Relaxed structures: Ag2GeS2Se

Films of Ag2GeS2Se with (110) faces were cut to different thicknesses. Each has the bulk's composition, and bare surfaces. Indices refer to the conventional cell of the ordered crystal (Cmc21). The in-plane lattice was held at the bulk's, and all atoms relaxed.

The (110) surface of Ag2GeS2Se (Cmc21), 6.0 Å film, relaxed in HSE06:
12
Lattice="6.9981 0 0 0 6.6558 0 0 0 17.1248" pbc="T T F"
Se 2.105 1.272 6.155
S 4.527 4.203 6.448
Ge 2.695 3.278 7.028
Ag 4.174 6.619 7.03
S 1.36 4.241 8.432
Ag 1.415 0.173 8.526
Ag 5.843 3.501 8.599
S 5.898 0.913 8.693
Ag 3.084 3.291 10.095
Ge 4.563 6.606 10.097
S 2.731 0.875 10.677
Se 5.152 4.6 10.969

The (110) surface of Ag2GeS2Se (Cmc21), 6.0 Å film, relaxed in PBEsol:
12
Lattice="6.857 0 0 0 6.6176 0 0 0 17.1248" pbc="T T F"
Se 2.124 1.225 6.216
S 4.472 4.237 6.497
Ge 2.668 3.245 7.132
Ag 4.072 6.541 7.262
S 1.23 4.273 8.435
Ag 1.413 0.149 8.537
Ag 5.698 3.458 8.588
S 5.881 0.964 8.69
Ag 3.039 3.232 9.863
Ge 4.443 6.554 9.993
S 2.639 0.928 10.628
Se 4.987 4.534 10.909

The (110) surface of Ag2GeS2Se (Cmc21), 6.0 Å film, relaxed in r2SCAN:
12
Lattice="6.95 0 0 0 6.6522 0 0 0 17.1248" pbc="T T F"
Se 2.121 1.251 6.16
S 4.495 4.227 6.456
Ge 2.674 3.267 7.039
Ag 4.124 6.595 7.199
S 1.292 4.264 8.39
Ag 1.435 0.17 8.533
Ag 5.773 3.496 8.591
S 5.915 0.938 8.735
Ag 3.084 3.268 9.926
Ge 4.533 6.593 10.086
S 2.713 0.901 10.668
Se 5.087 4.577 10.965

The (110) surface of Ag2GeS2Se (Cmc21), 12.0 Å film, relaxed in HSE06:
24
Lattice="6.9981 0 0 0 6.6558 0 0 0 23.1348" pbc="T T F"
Se 2.127 1.231 6.08
S 4.499 4.204 6.356
Ge 2.696 3.239 6.952
Ag 4.161 6.594 7.074
Ag 5.934 3.322 8.263
S 1.341 4.229 8.308
Ag 1.43 0.157 8.429
S 5.905 0.815 8.694
Ge 4.85 0.334 10.549
Ag 2.405 3.403 10.499
S 2.728 0.868 10.556
Se 4.921 4.518 10.633
Se 5.966 1.19 12.502
Ag 1.483 0.075 12.636
Ge 6.037 3.662 12.586
S 1.161 4.196 12.578
S 4.981 4.142 14.441
Ag 2.458 3.485 14.706
S 2.547 0.901 14.826
Ag 4.952 6.65 14.871
Ag 6.725 3.266 16.06
Ge 1.192 6.567 16.182
S 6.387 0.876 16.779
Se 1.761 4.559 17.055

The (110) surface of Ag2GeS2Se (Cmc21), 12.0 Å film, relaxed in PBEsol:
24
Lattice="6.857 0 0 0 6.6176 0 0 0 23.1348" pbc="T T F"
Se 2.091 1.204 6.248
S 4.443 4.222 6.492
Ge 2.66 3.219 7.146
Ag 4.036 6.515 7.261
Ag 5.76 3.29 8.384
S 1.223 4.261 8.412
Ag 1.393 0.147 8.544
S 5.817 0.842 8.708
Ag 2.342 3.34 10.438
Ge 4.745 0.334 10.568
S 2.604 0.881 10.621
Se 4.769 4.471 10.606
Se 5.898 1.162 12.529
S 1.206 4.189 12.514
Ge 5.922 3.643 12.567
Ag 1.468 0.031 12.696
S 4.849 4.15 14.427
Ag 2.417 3.456 14.591
S 2.587 0.953 14.723
Ag 4.907 6.599 14.751
Ag 6.631 3.206 15.874
Ge 1.149 6.528 15.989
S 6.224 0.913 16.643
Se 1.719 4.513 16.887

The (110) surface of Ag2GeS2Se (Cmc21), 12.0 Å film, relaxed in r2SCAN:
24
Lattice="6.95 0 0 0 6.6522 0 0 0 23.1348" pbc="T T F"
Se 2.099 1.224 6.116
S 4.473 4.214 6.39
Ge 2.671 3.237 6.981
Ag 4.092 6.573 7.169
Ag 5.864 3.318 8.308
S 1.296 4.251 8.313
Ag 1.434 0.163 8.478
S 5.882 0.823 8.704
Ag 2.354 3.386 10.458
Ge 4.823 0.329 10.559
S 2.697 0.877 10.587
Se 4.857 4.503 10.621
Se 5.954 1.177 12.513
S 1.164 4.203 12.548
Ge 5.988 3.655 12.576
Ag 1.508 0.06 12.677
S 4.93 4.149 14.43
Ag 2.428 3.489 14.657
S 2.566 0.925 14.822
Ag 4.948 6.644 14.827
Ag 6.719 3.247 15.966
Ge 1.191 6.563 16.153
S 6.339 0.888 16.745
Se 1.762 4.55 17.019

The (110) surface of Ag2GeS2Se (Cmc21), 18.0 Å film, relaxed in HSE06:
36
Lattice="6.9981 0 0 0 6.6558 0 0 0 29.1448" pbc="T T F"
Se 2.095 1.216 6.024
S 4.48 4.185 6.284
Ge 2.675 3.226 6.884
Ag 4.134 6.574 6.997
Ag 5.913 3.315 8.203
S 1.32 4.225 8.235
Ag 1.41 0.157 8.386
S 5.873 0.802 8.618
Ag 2.389 3.382 10.413
Ge 4.823 0.319 10.474
S 2.701 0.85 10.523
Se 4.901 4.504 10.562
Se 5.983 1.183 12.402
Ge 6.02 3.648 12.518
S 1.136 4.196 12.486
Ag 1.481 0.063 12.642
S 4.943 4.172 14.343
Ag 2.502 3.358 14.456
Ag 5.015 0.03 14.689
S 2.574 0.844 14.802
Ag 6.036 3.391 16.503
Ge 1.497 0.32 16.626
S 6.381 0.868 16.658
Se 1.534 4.511 16.743
Se 2.616 1.176 18.583
S 4.816 4.177 18.622
Ag 5.128 0.054 18.732
Ge 2.694 3.647 18.671
S 1.643 4.13 20.527
Ag 6.107 3.485 20.759
S 6.197 0.897 20.91
Ag 1.604 6.642 20.942
Ag 3.382 3.246 22.148
Ge 4.842 6.554 22.261
S 3.037 0.857 22.861
Se 5.422 4.544 23.121

The (110) surface of Ag2GeS2Se (Cmc21), 18.0 Å film, relaxed in PBEsol:
36
Lattice="6.857 0 0 0 6.6176 0 0 0 29.1448" pbc="T T F"
Se 2.084 1.199 6.246
S 4.433 4.217 6.497
Ge 2.652 3.212 7.152
Ag 4.025 6.51 7.263
Ag 5.74 3.283 8.392
S 1.207 4.254 8.412
Ag 1.38 0.137 8.537
S 5.809 0.833 8.712
Ag 2.347 3.334 10.421
Ge 4.733 0.319 10.567
S 2.596 0.874 10.612
Se 4.771 4.458 10.623
Se 5.893 1.145 12.528
S 1.208 4.167 12.507
Ag 1.43 0.01 12.646
Ge 5.932 3.622 12.586
S 4.861 4.178 14.427
Ag 2.507 3.334 14.452
Ag 4.858 0.026 14.693
S 2.504 0.869 14.718
Ag 5.936 3.319 16.498
Ge 1.433 0.313 16.559
S 6.157 0.858 16.638
Se 1.472 4.454 16.617
Se 2.594 1.15 18.522
S 4.77 4.183 18.533
Ge 2.633 3.628 18.578
Ag 5.018 0.025 18.723
S 1.557 4.142 20.433
Ag 5.985 3.445 20.608
S 6.158 0.945 20.733
Ag 1.626 6.592 20.753
Ag 3.34 3.202 21.882
Ge 4.714 6.521 21.993
S 2.932 0.908 22.648
Se 5.282 4.508 22.898

The (110) surface of Ag2GeS2Se (Cmc21), 18.0 Å film, relaxed in r2SCAN:
36
Lattice="6.95 0 0 0 6.6522 0 0 0 29.1448" pbc="T T F"
Se 2.078 1.212 6.073
S 4.46 4.199 6.339
Ge 2.656 3.226 6.932
Ag 4.073 6.556 7.114
Ag 5.851 3.311 8.266
S 1.28 4.248 8.257
Ag 1.418 0.162 8.442
S 5.859 0.813 8.651
Ag 2.342 3.369 10.391
Ge 4.8 0.315 10.504
S 2.675 0.862 10.558
Se 4.842 4.49 10.572
Se 5.958 1.167 12.447
Ge 5.979 3.639 12.529
S 1.145 4.199 12.479
Ag 1.485 0.049 12.66
Ag 2.485 3.349 14.434
S 4.902 4.179 14.354
Ag 4.98 0.023 14.711
S 2.564 0.853 14.79
Ag 5.981 3.375 16.485
Ge 1.486 0.312 16.616
S 6.32 0.873 16.666
Se 1.507 4.493 16.698
Se 2.623 1.164 18.573
Ge 2.665 3.641 18.641
S 4.79 4.188 18.586
Ag 5.123 0.043 18.753
S 1.607 4.139 20.494
Ag 6.047 3.488 20.703
S 6.185 0.922 20.888
Ag 1.614 6.637 20.879
Ag 3.393 3.23 22.031
Ge 4.809 6.552 22.213
S 3.005 0.873 22.806
Se 5.388 4.538 23.072
